Relaxed surfaces of TaCr2 (Fd-3m)

Miller indices refer to the conventional cell with roughly a = 6.9 Å. A slab's termination, or an adsorbate's site, needn't be the most stable one. Unless it was free, the lattice is the bulk crystal's, which may come from another functional.

A (311) slab (20 Cr and 10 Ta atoms), relaxed in r2SCAN with the first 13 atoms held:
30
Lattice="4.874 0 0 -2.437 8.0827 0 0 0 24.5121" pbc="T T F"
Cr 3.656 3.46 6.421
Ta 1.219 6.957 7.074
Cr -1.219 5.377 7.193
Cr -0.009 1.478 7.296
Cr 2.446 1.478 7.296
Ta 1.219 4.054 7.539
Cr -1.219 7.69 8.148
Ta 3.656 3.304 9.098
Cr 1.219 1.837 9.317
Cr 0 5.878 9.317
Cr 2.437 5.878 9.317
Ta 3.656 0.367 9.577
Cr 1.219 4.041 10.357
Ta -1.219 7.718 11.122
Cr 0.003 2.204 11.414
Cr 2.434 2.204 11.414
Cr 1.219 6.251 11.389
Ta -1.219 4.78 11.676
Cr 3.656 0.394 12.419
Ta 1.219 4.057 13.184
Cr 0 6.598 13.431
Cr 2.437 6.598 13.431
Cr 3.656 2.597 13.578
Ta 1.219 1.077 13.725
Cr -1.219 4.783 14.612
Ta 3.656 0.239 15.142
Cr -1.219 6.887 15.42
Cr 0.274 2.919 15.5
Cr 2.163 2.919 15.5
Ta 1.219 5.522 15.687

A (311) slab with Cl added as an adsorbate (1 Cl, 40 Cr and 20 Ta atoms), relaxed in r2SCAN with the first 26 atoms held:
61
Lattice="2.437 8.0827 0 -9.7481 0 0 0 0 24.5121" pbc="T T F"
Cr -6.093 3.46 6.421
Cr -1.219 3.46 6.421
Ta -3.656 6.957 7.074
Ta 1.219 6.957 7.074
Cr -6.093 5.377 7.193
Cr -1.219 5.377 7.193
Cr -7.302 1.478 7.296
Cr -4.883 1.478 7.296
Cr -2.428 1.478 7.296
Cr -0.009 1.478 7.296
Ta -3.656 4.054 7.539
Ta 1.219 4.054 7.539
Cr -6.093 7.69 8.148
Cr -1.219 7.69 8.148
Ta -6.093 3.304 9.098
Ta -1.219 3.304 9.098
Cr -8.53 1.837 9.317
Cr -3.656 1.837 9.317
Cr -7.311 5.878 9.317
Cr -4.874 5.878 9.317
Cr -2.437 5.878 9.317
Cr 0 5.878 9.317
Ta -6.093 0.367 9.577
Ta -1.219 0.367 9.577
Cr -3.656 4.041 10.357
Cr 1.219 4.041 10.357
Ta -6.091 7.72 11.125
Ta -1.22 7.717 11.128
Cr -7.308 2.203 11.417
Cr -4.878 2.201 11.416
Cr -2.445 2.199 11.405
Cr 0.009 2.2 11.406
Cr -3.654 6.249 11.39
Cr 1.217 6.251 11.392
Ta -6.093 4.782 11.675
Ta -1.219 4.78 11.665
Cr -6.093 0.399 12.431
Cr -1.219 0.397 12.428
Ta -3.652 4.055 13.187
Ta 1.215 4.052 13.186
Cr -7.318 6.604 13.421
Cr -4.87 6.612 13.424
Cr -2.432 6.606 13.438
Cr -0.003 6.597 13.433
Cr -1.22 2.591 13.537
Cr -6.09 2.614 13.594
Ta -8.548 1.092 13.736
Ta -3.637 1.096 13.737
Cr -1.217 4.747 14.587
Cr -6.094 4.815 14.602
Ta -6.093 0.262 15.155
Ta -1.219 0.257 15.186
Cr -6.085 6.862 15.412
Cr -1.228 6.898 15.387
Cr -7.553 2.918 15.459
Cr -4.638 2.91 15.45
Cr -2.611 2.931 15.579
Cr 0.191 2.929 15.579
Ta -3.651 5.482 15.666
Ta 1.214 5.493 15.667
Cl -1.212 1.817 17.204

A (311) slab with Cl added as an adsorbate (1 Cl, 40 Cr and 20 Ta atoms), relaxed in r2SCAN with the first 26 atoms held:
61
Lattice="2.437 8.0827 0 -9.7481 0 0 0 0 24.5121" pbc="T T F"
Cr -6.093 3.46 6.421
Cr -1.219 3.46 6.421
Ta -3.656 6.957 7.074
Ta 1.219 6.957 7.074
Cr -6.093 5.377 7.193
Cr -1.219 5.377 7.193
Cr -7.302 1.478 7.296
Cr -4.883 1.478 7.296
Cr -2.428 1.478 7.296
Cr -0.009 1.478 7.296
Ta -3.656 4.054 7.539
Ta 1.219 4.054 7.539
Cr -6.093 7.69 8.148
Cr -1.219 7.69 8.148
Ta -6.093 3.304 9.098
Ta -1.219 3.304 9.098
Cr -8.53 1.837 9.317
Cr -3.656 1.837 9.317
Cr -7.311 5.878 9.317
Cr -4.874 5.878 9.317
Cr -2.437 5.878 9.317
Cr 0 5.878 9.317
Ta -6.093 0.367 9.577
Ta -1.219 0.367 9.577
Cr -3.656 4.041 10.357
Cr 1.219 4.041 10.357
Ta -6.09 7.719 11.123
Ta -1.22 7.711 11.134
Cr -7.318 2.201 11.41
Cr -4.865 2.192 11.409
Cr -2.436 2.196 11.413
Cr 0.002 2.198 11.406
Cr -3.648 6.25 11.39
Cr 1.209 6.249 11.385
Ta -6.089 4.784 11.659
Ta -1.225 4.784 11.676
Cr -6.105 0.376 12.439
Cr -1.206 0.389 12.426
Ta -3.659 4.04 13.182
Ta 1.213 4.065 13.178
Cr -7.287 6.608 13.435
Cr -6.096 2.576 13.523
Cr -4.9 6.595 13.463
Cr -2.459 6.6 13.461
Cr 0.002 6.608 13.462
Cr -1.219 2.598 13.568
Ta -8.528 1.09 13.731
Ta -3.647 1.076 13.74
Cr -6.112 4.782 14.57
Cr -1.244 4.751 14.607
Ta -6.151 0.31 15.169
Ta -1.156 0.263 15.166
Cr -1.217 6.857 15.337
Cr -4.701 2.882 15.439
Cr -2.701 2.904 15.518
Cr 0.259 2.899 15.499
Cr -7.55 2.969 15.494
Cr -6.228 7.009 15.615
Ta -3.757 5.447 15.698
Ta 1.256 5.528 15.682
Cl -4.51 7.221 17.326

A (311) slab with OH added as an adsorbate (40 Cr, 1 H, 1 O and 20 Ta atoms), relaxed in r2SCAN with the first 26 atoms held:
62
Lattice="2.437 8.0827 0 -9.7481 0 0 0 0 24.5121" pbc="T T F"
Cr -6.093 3.46 6.421
Cr -1.219 3.46 6.421
Ta -3.656 6.957 7.074
Ta 1.219 6.957 7.074
Cr -6.093 5.377 7.193
Cr -1.219 5.377 7.193
Cr -7.302 1.478 7.296
Cr -4.883 1.478 7.296
Cr -2.428 1.478 7.296
Cr -0.009 1.478 7.296
Ta -3.656 4.054 7.539
Ta 1.219 4.054 7.539
Cr -6.093 7.69 8.148
Cr -1.219 7.69 8.148
Ta -6.093 3.304 9.098
Ta -1.219 3.304 9.098
Cr -8.53 1.837 9.317
Cr -3.656 1.837 9.317
Cr -7.311 5.878 9.317
Cr -4.874 5.878 9.317
Cr -2.437 5.878 9.317
Cr 0 5.878 9.317
Ta -6.093 0.367 9.577
Ta -1.219 0.367 9.577
Cr -3.656 4.041 10.357
Cr 1.219 4.041 10.357
Ta -6.093 7.716 11.127
Ta -1.217 7.716 11.128
Cr -7.323 2.197 11.4
Cr -4.86 2.197 11.402
Cr -2.432 2.2 11.417
Cr -0.006 2.199 11.415
Cr -3.656 6.249 11.396
Cr 1.218 6.246 11.393
Ta -6.093 4.781 11.664
Ta -1.22 4.778 11.679
Cr -6.091 0.394 12.428
Cr -1.219 0.396 12.431
Ta -8.524 4.048 13.189
Ta -3.661 4.049 13.192
Cr -7.309 6.604 13.433
Cr -4.875 6.602 13.432
Cr -2.441 6.604 13.432
Cr 0.004 6.606 13.433
Cr -6.092 2.595 13.504
Cr -1.217 2.61 13.597
Ta -8.514 1.094 13.733
Ta -3.668 1.09 13.738
Cr -6.092 4.756 14.587
Cr -1.219 4.793 14.601
Ta -6.093 0.29 15.205
Ta -1.214 0.257 15.159
Cr -6.094 6.901 15.39
Cr -1.214 6.879 15.402
Cr -2.696 2.916 15.477
Cr 0.255 2.902 15.472
Cr -7.464 2.894 15.566
Cr -4.707 2.901 15.569
Ta -3.67 5.5 15.664
Ta 1.235 5.467 15.666
O -6.09 1.847 16.708
H -6.097 1.642 17.649

A (311) slab with OH added as an adsorbate (40 Cr, 1 H, 1 O and 20 Ta atoms), relaxed in r2SCAN with the first 26 atoms held:
62
Lattice="2.437 8.0827 0 -9.7481 0 0 0 0 24.5121" pbc="T T F"
Cr -6.093 3.46 6.421
Cr -1.219 3.46 6.421
Ta -3.656 6.957 7.074
Ta 1.219 6.957 7.074
Cr -6.093 5.377 7.193
Cr -1.219 5.377 7.193
Cr -7.302 1.478 7.296
Cr -4.883 1.478 7.296
Cr -2.428 1.478 7.296
Cr -0.009 1.478 7.296
Ta -3.656 4.054 7.539
Ta 1.219 4.054 7.539
Cr -6.093 7.69 8.148
Cr -1.219 7.69 8.148
Ta -6.093 3.304 9.098
Ta -1.219 3.304 9.098
Cr -8.53 1.837 9.317
Cr -3.656 1.837 9.317
Cr -7.311 5.878 9.317
Cr -4.874 5.878 9.317
Cr -2.437 5.878 9.317
Cr 0 5.878 9.317
Ta -6.093 0.367 9.577
Ta -1.219 0.367 9.577
Cr -3.656 4.041 10.357
Cr 1.219 4.041 10.357
Ta -6.092 7.714 11.144
Ta -1.217 7.714 11.121
Cr -7.31 2.198 11.394
Cr -4.871 2.197 11.401
Cr -2.451 2.202 11.401
Cr 0.004 2.186 11.388
Cr 1.235 6.249 11.386
Cr -3.662 6.253 11.397
Ta -6.091 4.781 11.683
Ta -1.22 4.783 11.654
Cr -6.084 0.377 12.428
Cr -1.231 0.379 12.434
Ta -3.658 4.076 13.188
Ta 1.214 4.053 13.203
Cr -0.028 6.62 13.433
Cr -6.091 2.578 13.524
Cr -1.214 2.586 13.482
Cr -7.319 6.632 13.481
Cr -4.871 6.627 13.504
Cr -2.394 6.63 13.474
Ta -8.526 1.127 13.75
Ta -3.654 1.107 13.717
Cr -6.12 4.739 14.617
Cr -1.249 4.778 14.569
Ta -6.053 0.376 15.191
Ta -1.293 0.386 15.183
Cr -0.117 2.919 15.331
Cr -6.102 7.042 15.308
Cr -2.716 2.958 15.541
Cr -7.286 3.149 15.453
Cr -4.578 2.901 15.558
Ta 1.059 5.556 15.649
Cr -1.435 7.126 15.602
Ta -3.605 5.566 15.686
O 0.282 7.223 16.781
H 0.301 7.475 17.712

A (110) slab (16 Cr and 8 Ta atoms), relaxed in r2SCAN with the first 12 atoms held:
24
Lattice="4.874 0 0 0 6.8929 0 0 0 23.4296" pbc="T T F"
Ta 1.219 0.853 6.322
Cr 0 3.446 6.28
Cr 2.437 3.446 6.28
Ta 3.656 6.04 6.322
Cr 3.656 1.756 7.316
Cr 1.219 5.137 7.316
Cr 0 0 8.637
Cr 2.437 0 8.637
Ta 1.219 2.585 8.637
Ta 3.656 4.308 8.637
Cr 3.656 1.723 9.856
Cr 1.219 5.17 9.856
Cr 0 3.446 11.039
Cr 2.437 3.446 11.039
Ta 1.219 0.859 11.068
Ta 3.656 6.034 11.068
Cr 3.656 1.724 12.328
Cr 1.219 5.169 12.328
Ta 1.219 2.559 13.432
Ta 3.656 4.334 13.432
Cr 0 0 13.571
Cr 2.437 0 13.571
Cr 3.656 1.74 14.478
Cr 1.219 5.153 14.478

A (110) slab (16 Cr and 8 Ta atoms), relaxed in r2SCAN with the first 12 atoms held:
24
Lattice="4.874 0 0 0 6.8929 0 0 0 23.4296" pbc="T T F"
Cr 3.656 1.728 6.458
Cr 1.219 5.165 6.458
Cr 0 0 7.371
Cr 2.437 0 7.371
Ta 1.219 2.559 7.487
Ta 3.656 4.334 7.487
Cr 3.656 1.723 8.637
Cr 1.219 5.17 8.637
Ta 1.219 0.862 9.856
Cr 0 3.446 9.856
Cr 2.437 3.446 9.856
Ta 3.656 6.031 9.856
Cr 3.656 1.718 11.054
Cr 1.219 5.175 11.054
Cr 0 0 12.292
Cr 2.437 0 12.292
Ta 1.219 2.589 12.291
Ta 3.656 4.304 12.291
Cr 3.656 1.752 13.606
Cr 1.219 5.141 13.606
Ta 1.219 0.854 14.606
Cr 0 3.446 14.646
Cr 2.437 3.446 14.646
Ta 3.656 6.039 14.606

A (110) slab with Cl added as an adsorbate (1 Cl, 32 Cr and 16 Ta atoms), relaxed in r2SCAN with the first 24 atoms held:
49
Lattice="4.874 6.8929 0 -4.874 6.8929 0 0 0 23.4296" pbc="T T F"
Cr -1.219 1.728 6.458
Cr 1.219 5.165 6.458
Cr -1.219 8.621 6.458
Cr 1.219 12.058 6.458
Cr 0 0 7.371
Cr -2.437 6.893 7.371
Cr 0 6.893 7.371
Cr 2.437 6.893 7.371
Ta 1.219 2.559 7.487
Ta -1.219 4.334 7.487
Ta 1.219 9.452 7.487
Ta -1.219 11.227 7.487
Cr -1.219 1.723 8.637
Cr -3.656 5.17 8.637
Cr 1.219 5.17 8.637
Cr -1.219 8.616 8.637
Cr -2.437 3.446 9.856
Cr 0 3.446 9.856
Cr 2.437 3.446 9.856
Ta -1.219 6.031 9.856
Ta 3.656 6.031 9.856
Ta -3.656 7.755 9.856
Ta 1.219 7.755 9.856
Cr 0 10.339 9.856
Cr -1.213 1.718 11.046
Cr -3.662 5.181 11.058
Cr 1.221 5.175 11.075
Cr -1.226 8.615 11.075
Ta 1.194 2.589 12.336
Ta -1.232 4.318 12.277
Cr -2.431 6.899 12.306
Cr -0.015 6.893 12.298
Cr 2.425 6.868 12.261
Ta 1.234 9.484 12.296
Ta -1.217 11.183 12.27
Cr 0.01 13.762 12.265
Cr 1.22 5.098 13.644
Cr 3.636 8.535 13.568
Cr -1.223 8.715 13.628
Cr 1.205 12.039 13.62
Ta 3.657 5.977 14.568
Ta -1.236 6.074 14.607
Ta -3.692 7.734 14.635
Ta 1.245 7.724 14.585
Cr 0.067 10.272 14.562
Cr -2.236 3.489 14.717
Cr 2.36 3.474 14.692
Cr -0.294 3.508 14.786
Cl 1.101 2.582 16.51

A (110) slab with Cl added as an adsorbate (1 Cl, 32 Cr and 16 Ta atoms), relaxed in r2SCAN with the first 24 atoms held:
49
Lattice="4.874 6.8929 0 -4.874 6.8929 0 0 0 23.4296" pbc="T T F"
Cr -1.219 1.728 6.458
Cr 1.219 5.165 6.458
Cr -1.219 8.621 6.458
Cr 1.219 12.058 6.458
Cr 0 0 7.371
Cr -2.437 6.893 7.371
Cr 0 6.893 7.371
Cr 2.437 6.893 7.371
Ta 1.219 2.559 7.487
Ta -1.219 4.334 7.487
Ta 1.219 9.452 7.487
Ta -1.219 11.227 7.487
Cr -1.219 1.723 8.637
Cr -3.656 5.17 8.637
Cr 1.219 5.17 8.637
Cr -1.219 8.616 8.637
Cr -2.437 3.446 9.856
Cr 0 3.446 9.856
Cr 2.437 3.446 9.856
Ta -1.219 6.031 9.856
Ta 3.656 6.031 9.856
Ta -3.656 7.755 9.856
Ta 1.219 7.755 9.856
Cr 0 10.339 9.856
Cr -1.224 8.601 11.042
Cr -1.215 1.723 11.075
Cr -3.646 5.183 11.054
Cr 1.217 5.175 11.062
Cr -0.009 0.016 12.315
Ta 1.239 2.582 12.324
Ta -1.216 4.292 12.299
Cr 0.005 6.849 12.283
Cr -2.446 6.867 12.276
Cr 2.448 6.895 12.298
Ta 1.198 9.471 12.291
Ta -1.213 11.211 12.264
Cr -1.214 8.518 13.529
Cr -1.223 1.825 13.632
Cr 1.232 5.129 13.624
Cr 1.228 12.044 13.58
Cr 0.111 3.425 14.567
Ta 3.691 6.098 14.605
Ta 1.179 7.701 14.585
Cr 2.329 10.295 14.555
Ta -1.263 5.988 14.704
Ta -3.568 7.734 14.71
Cr -2.15 10.399 14.692
Cr -0.232 10.373 14.694
Cl -2.388 6.849 16.748

A (110) slab with OH added as an adsorbate (32 Cr, 1 H, 1 O and 16 Ta atoms), relaxed in r2SCAN with the first 24 atoms held:
50
Lattice="4.874 6.8929 0 -4.874 6.8929 0 0 0 23.4296" pbc="T T F"
Cr -1.219 1.728 6.458
Cr 1.219 5.165 6.458
Cr -1.219 8.621 6.458
Cr 1.219 12.058 6.458
Cr 0 0 7.371
Cr -2.437 6.893 7.371
Cr 0 6.893 7.371
Cr 2.437 6.893 7.371
Ta 1.219 2.559 7.487
Ta -1.219 4.334 7.487
Ta 1.219 9.452 7.487
Ta -1.219 11.227 7.487
Cr -1.219 1.723 8.637
Cr -3.656 5.17 8.637
Cr 1.219 5.17 8.637
Cr -1.219 8.616 8.637
Cr -2.437 3.446 9.856
Cr 0 3.446 9.856
Cr 2.437 3.446 9.856
Ta -1.219 6.031 9.856
Ta 3.656 6.031 9.856
Ta -3.656 7.755 9.856
Ta 1.219 7.755 9.856
Cr 0 10.339 9.856
Cr -1.215 1.717 11.044
Cr 1.22 5.176 11.071
Cr -1.225 8.615 11.076
Cr 1.211 12.071 11.063
Ta 1.198 2.588 12.326
Ta -1.23 4.318 12.28
Cr -2.434 6.898 12.311
Cr -0.018 6.892 12.295
Cr 2.423 6.867 12.259
Ta 1.233 9.481 12.302
Ta -1.216 11.184 12.27
Cr 0.011 13.758 12.268
Cr 1.219 5.116 13.635
Cr 3.621 8.532 13.554
Cr -1.212 8.713 13.629
Cr 1.204 12.031 13.633
Ta 3.657 5.973 14.57
Ta -1.249 6.073 14.608
Ta 1.242 7.708 14.594
Ta -3.712 7.763 14.637
Cr 0.058 10.271 14.566
Cr 2.346 3.448 14.685
Cr -2.221 3.485 14.732
Cr -0.28 3.498 14.767
O 1.082 2.572 16.002
H 1.111 2.621 16.962

A (110) slab with OH added as an adsorbate (32 Cr, 1 H, 1 O and 16 Ta atoms), relaxed in r2SCAN with the first 24 atoms held:
50
Lattice="4.874 6.8929 0 -4.874 6.8929 0 0 0 23.4296" pbc="T T F"
Cr -1.219 1.728 6.458
Cr 1.219 5.165 6.458
Cr -1.219 8.621 6.458
Cr 1.219 12.058 6.458
Cr 0 0 7.371
Cr -2.437 6.893 7.371
Cr 0 6.893 7.371
Cr 2.437 6.893 7.371
Ta 1.219 2.559 7.487
Ta -1.219 4.334 7.487
Ta 1.219 9.452 7.487
Ta -1.219 11.227 7.487
Cr -1.219 1.723 8.637
Cr -3.656 5.17 8.637
Cr 1.219 5.17 8.637
Cr -1.219 8.616 8.637
Cr -2.437 3.446 9.856
Cr 0 3.446 9.856
Cr 2.437 3.446 9.856
Ta -1.219 6.031 9.856
Ta 3.656 6.031 9.856
Ta -3.656 7.755 9.856
Ta 1.219 7.755 9.856
Cr 0 10.339 9.856
Cr 1.219 5.178 11.041
Cr -3.66 5.186 11.07
Cr -1.22 8.613 11.065
Cr 3.65 8.604 11.054
Ta 1.215 2.575 12.296
Ta -1.205 4.31 12.291
Cr -4.864 6.887 12.327
Cr -2.453 6.905 12.315
Cr -0.025 6.928 12.258
Cr 2.451 6.898 12.281
Ta 1.217 9.493 12.269
Ta -1.244 11.207 12.319
Cr 1.171 5.261 13.536
Cr -1.219 1.736 13.574
Cr -1.237 8.673 13.631
Cr 1.231 11.954 13.599
Cr -2.326 3.516 14.56
Ta -1.231 6.091 14.587
Ta 1.232 7.778 14.553
Cr -0.107 10.385 14.55
Cr 0.215 3.44 14.722
Cr 2.161 3.402 14.717
Ta 3.659 6.027 14.708
Ta -3.737 7.718 14.726
O -0.017 13.702 16.263
H 0.436 13.028 16.786

A (100) slab (12 Cr and 6 Ta atoms), relaxed in r2SCAN with the first 9 atoms held:
18
Lattice="4.874 0 0 0 4.874 0 0 0 24.3778" pbc="T T F"
Ta 1.219 0 6.444
Cr 3.656 1.247 7.106
Cr 3.656 3.627 7.106
Ta 1.219 2.437 7.93
Cr 2.443 0 8.807
Cr 4.868 0 8.807
Ta 3.656 2.437 9.646
Cr 1.219 1.219 10.508
Cr 1.219 3.656 10.508
Ta 3.656 0 11.37
Cr 0.007 2.437 12.246
Cr 2.43 2.437 12.246
Ta 1.219 0 13.061
Cr 3.656 1.273 14.04
Cr 3.656 3.601 14.04
Ta 1.219 2.437 14.78
Cr 0.303 0 15.609
Cr 2.134 0 15.609

A (100) slab with Cl added as an adsorbate (1 Cl, 24 Cr and 12 Ta atoms), relaxed in r2SCAN with the first 18 atoms held:
37
Lattice="4.874 4.874 0 -4.874 4.874 0 0 0 24.3778" pbc="T T F"
Cr -4.572 4.874 6.278
Cr -2.739 4.874 6.278
Cr 0.302 4.874 6.278
Cr 2.135 4.874 6.278
Ta 1.219 2.437 7.111
Ta 1.219 7.311 7.111
Cr -1.219 1.271 7.847
Cr -1.219 3.603 7.847
Cr -1.219 6.145 7.847
Cr -1.219 8.477 7.847
Ta -3.656 4.874 8.823
Ta 1.219 4.874 8.823
Cr -2.437 2.437 9.646
Cr 0 2.437 9.646
Cr 2.437 2.437 9.646
Cr 0 7.311 9.646
Ta -1.219 4.874 10.508
Ta 3.656 4.874 10.508
Cr 1.226 1.226 11.383
Cr -3.648 3.648 11.383
Cr 1.211 3.648 11.383
Cr 1.211 6.1 11.383
Ta -1.218 2.429 12.225
Ta -1.218 7.32 12.225
Cr -4.845 4.875 13.062
Cr -2.387 4.875 13.102
Cr -0.05 4.875 13.102
Cr 2.409 4.875 13.062
Ta 1.219 2.438 13.942
Ta 1.219 7.312 13.942
Cr -1.219 3.438 14.795
Cr 3.656 3.732 14.789
Cr 3.656 6.019 14.79
Cr -1.218 6.313 14.794
Ta -3.609 4.875 15.433
Ta 1.173 4.875 15.433
Cl -1.218 4.877 16.753

A (100) slab with Cl added as an adsorbate (1 Cl, 24 Cr and 12 Ta atoms), relaxed in r2SCAN with the first 18 atoms held:
37
Lattice="4.874 4.874 0 -4.874 4.874 0 0 0 24.3778" pbc="T T F"
Ta -3.656 4.874 6.444
Ta 1.219 4.874 6.444
Cr -1.219 1.247 7.106
Cr -1.219 3.627 7.106
Cr -1.219 6.121 7.106
Cr -1.219 8.501 7.106
Ta 1.219 2.437 7.93
Ta 1.219 7.311 7.93
Cr -2.431 4.874 8.807
Cr -0.006 4.874 8.807
Cr 2.443 4.874 8.807
Cr 4.868 4.874 8.807
Ta -1.219 2.437 9.646
Ta -1.219 7.311 9.646
Cr 1.219 1.219 10.508
Cr -3.656 3.656 10.508
Cr 1.219 3.656 10.508
Cr 1.219 6.093 10.508
Ta -1.218 4.874 11.378
Ta 3.656 4.874 11.36
Cr 0.006 2.437 12.246
Cr 2.431 2.437 12.246
Cr 0.006 7.311 12.246
Cr 2.431 7.311 12.246
Ta -3.654 4.874 13.073
Ta 1.218 4.874 13.073
Cr -1.219 1.277 13.994
Cr -1.219 8.47 13.994
Cr -1.218 3.639 14.059
Cr -1.218 6.109 14.06
Ta 1.218 2.437 14.77
Ta 1.219 7.311 14.77
Cr -2.755 4.874 15.636
Cr 0.318 4.874 15.636
Cr -4.687 4.874 15.652
Cr 2.25 4.874 15.652
Cl 3.655 4.872 17.512

A (100) slab with Cl added as an adsorbate (1 Cl, 24 Cr and 12 Ta atoms), relaxed in r2SCAN with the first 18 atoms held:
37
Lattice="4.874 4.874 0 -4.874 4.874 0 0 0 24.3778" pbc="T T F"
Cr -4.572 4.874 6.278
Cr -2.739 4.874 6.278
Cr 0.302 4.874 6.278
Cr 2.135 4.874 6.278
Ta 1.219 2.437 7.111
Ta 1.219 7.311 7.111
Cr -1.219 1.271 7.847
Cr -1.219 3.603 7.847
Cr -1.219 6.145 7.847
Cr -1.219 8.477 7.847
Ta -3.656 4.874 8.823
Ta 1.219 4.874 8.823
Cr -2.437 2.437 9.646
Cr 0 2.437 9.646
Cr 2.437 2.437 9.646
Cr 0 7.311 9.646
Ta -1.219 4.874 10.508
Ta 3.656 4.874 10.508
Cr 1.222 1.231 11.38
Cr 1.217 3.656 11.388
Cr 1.217 6.092 11.388
Cr 1.222 8.517 11.38
Ta -1.212 2.426 12.236
Ta -1.212 7.322 12.236
Cr -4.85 4.874 13.055
Cr -2.392 4.874 13.06
Cr -0.047 4.874 13.139
Cr 2.416 4.874 13.07
Ta 1.236 2.453 13.946
Ta 1.236 7.295 13.946
Cr -1.078 3.523 14.731
Cr -1.078 6.225 14.731
Cr 3.634 3.772 14.787
Cr 3.634 5.976 14.787
Ta -3.515 4.874 15.349
Ta 1.19 4.874 15.648
Cl 1.108 4.874 17.947

A (100) slab (24 Cr and 12 Ta atoms), relaxed in r2SCAN with the first 18 atoms held:
36
Lattice="4.874 4.874 0 -4.874 4.874 0 0 0 24.3778" pbc="T T F"
Cr -4.572 4.874 6.278
Cr -2.739 4.874 6.278
Cr 0.302 4.874 6.278
Cr 2.135 4.874 6.278
Ta 1.219 2.437 7.111
Ta 1.219 7.311 7.111
Cr -1.219 1.271 7.847
Cr -1.219 3.603 7.847
Cr -1.219 6.145 7.847
Cr -1.219 8.477 7.847
Ta -3.656 4.874 8.823
Ta 1.219 4.874 8.823
Cr -2.437 2.437 9.646
Cr 0 2.437 9.646
Cr 2.437 2.437 9.646
Cr 0 7.311 9.646
Ta -1.219 4.874 10.508
Ta 3.656 4.874 10.508
Cr 1.222 1.226 11.383
Cr 1.215 3.648 11.383
Cr 1.215 6.1 11.383
Cr 1.222 8.522 11.383
Ta -1.218 2.428 12.232
Ta -1.218 7.321 12.232
Cr -4.85 4.875 13.065
Cr -2.397 4.875 13.087
Cr -0.04 4.875 13.087
Cr 2.414 4.875 13.065
Ta 1.219 2.438 13.951
Ta 1.219 7.312 13.951
Cr -1.219 3.512 14.731
Cr -1.218 6.239 14.73
Cr 3.656 3.778 14.808
Cr 3.656 5.973 14.808
Ta -3.557 4.875 15.428
Ta 1.12 4.875 15.428

A (100) slab with OH added as an adsorbate (24 Cr, 1 H, 1 O and 12 Ta atoms), relaxed in r2SCAN with the first 18 atoms held:
38
Lattice="4.874 4.874 0 -4.874 4.874 0 0 0 24.3778" pbc="T T F"
Ta -3.656 4.874 6.444
Ta 1.219 4.874 6.444
Cr -1.219 1.247 7.106
Cr -1.219 3.627 7.106
Cr -1.219 6.121 7.106
Cr -1.219 8.501 7.106
Ta 1.219 2.437 7.93
Ta 1.219 7.311 7.93
Cr -2.431 4.874 8.807
Cr -0.006 4.874 8.807
Cr 2.443 4.874 8.807
Cr 4.868 4.874 8.807
Ta -1.219 2.437 9.646
Ta -1.219 7.311 9.646
Cr 1.219 1.219 10.508
Cr -3.656 3.656 10.508
Cr 1.219 3.656 10.508
Cr 1.219 6.093 10.508
Ta -1.219 4.874 11.38
Ta 3.656 4.874 11.359
Cr 0.005 2.438 12.246
Cr 2.431 2.436 12.245
Cr 0.006 7.311 12.245
Cr 2.432 7.312 12.246
Ta -3.654 4.874 13.077
Ta 1.217 4.874 13.077
Cr -1.219 1.282 13.976
Cr -1.219 8.464 13.974
Cr -1.219 3.652 14.066
Cr -1.219 6.099 14.063
Ta 1.22 2.437 14.775
Ta 1.217 7.311 14.775
Cr -2.77 4.873 15.636
Cr 0.333 4.873 15.636
Cr -4.728 4.877 15.652
Cr 2.291 4.877 15.652
O 3.656 4.873 17.037
H 3.656 4.854 17.996

A (100) slab with OH added as an adsorbate (24 Cr, 1 H, 1 O and 12 Ta atoms), relaxed in r2SCAN with the first 18 atoms held:
38
Lattice="4.874 4.874 0 -4.874 4.874 0 0 0 24.3778" pbc="T T F"
Cr -4.572 4.874 6.278
Cr -2.739 4.874 6.278
Cr 0.302 4.874 6.278
Cr 2.135 4.874 6.278
Ta 1.219 2.437 7.111
Ta 1.219 7.311 7.111
Cr -1.219 1.271 7.847
Cr -1.219 3.603 7.847
Cr -1.219 6.145 7.847
Cr -1.219 8.477 7.847
Ta -3.656 4.874 8.823
Ta 1.219 4.874 8.823
Cr -2.437 2.437 9.646
Cr 0 2.437 9.646
Cr 2.437 2.437 9.646
Cr 0 7.311 9.646
Ta -1.219 4.874 10.508
Ta 3.656 4.874 10.508
Cr -3.646 3.648 11.383
Cr 1.221 3.649 11.386
Cr -3.646 6.101 11.383
Cr 1.22 6.1 11.386
Ta -1.218 2.448 12.225
Ta -1.218 7.3 12.225
Cr 4.859 4.875 13.048
Cr -2.425 4.875 13.116
Cr 0.009 4.874 13.086
Cr 2.466 4.874 13.087
Ta 1.203 2.442 13.948
Ta 1.203 7.307 13.948
Cr -1.315 1.362 14.723
Cr -1.314 8.384 14.724
Cr -1.251 3.651 14.844
Cr -1.25 6.102 14.847
Ta -3.945 4.874 15.382
Ta 1.298 4.875 15.46
O -0.603 4.875 16.407
H -0.922 4.883 17.313

A (100) slab with OH added as an adsorbate (24 Cr, 1 H, 1 O and 12 Ta atoms), relaxed in r2SCAN with the first 18 atoms held:
38
Lattice="4.874 4.874 0 -4.874 4.874 0 0 0 24.3778" pbc="T T F"
Cr -4.572 4.874 6.278
Cr -2.739 4.874 6.278
Cr 0.302 4.874 6.278
Cr 2.135 4.874 6.278
Ta 1.219 2.437 7.111
Ta 1.219 7.311 7.111
Cr -1.219 1.271 7.847
Cr -1.219 3.603 7.847
Cr -1.219 6.145 7.847
Cr -1.219 8.477 7.847
Ta -3.656 4.874 8.823
Ta 1.219 4.874 8.823
Cr -2.437 2.437 9.646
Cr 0 2.437 9.646
Cr 2.437 2.437 9.646
Cr 0 7.311 9.646
Ta -1.219 4.874 10.508
Ta 3.656 4.874 10.508
Cr 1.216 3.642 11.379
Cr -3.653 3.658 11.387
Cr -3.653 6.091 11.387
Cr 1.216 6.106 11.379
Ta -1.224 2.426 12.237
Ta -1.224 7.322 12.236
Cr -4.848 4.874 13.07
Cr -2.388 4.874 13.147
Cr -0.045 4.874 13.057
Cr 2.416 4.874 13.053
Ta 1.202 2.419 13.947
Ta 1.201 7.33 13.948
Cr -1.365 3.519 14.733
Cr -1.365 6.229 14.733
Cr 3.678 3.78 14.791
Cr 3.678 5.968 14.792
Ta 1.067 4.874 15.333
Ta -3.609 4.876 15.689
O -3.523 4.882 17.579
H -2.977 4.897 18.361
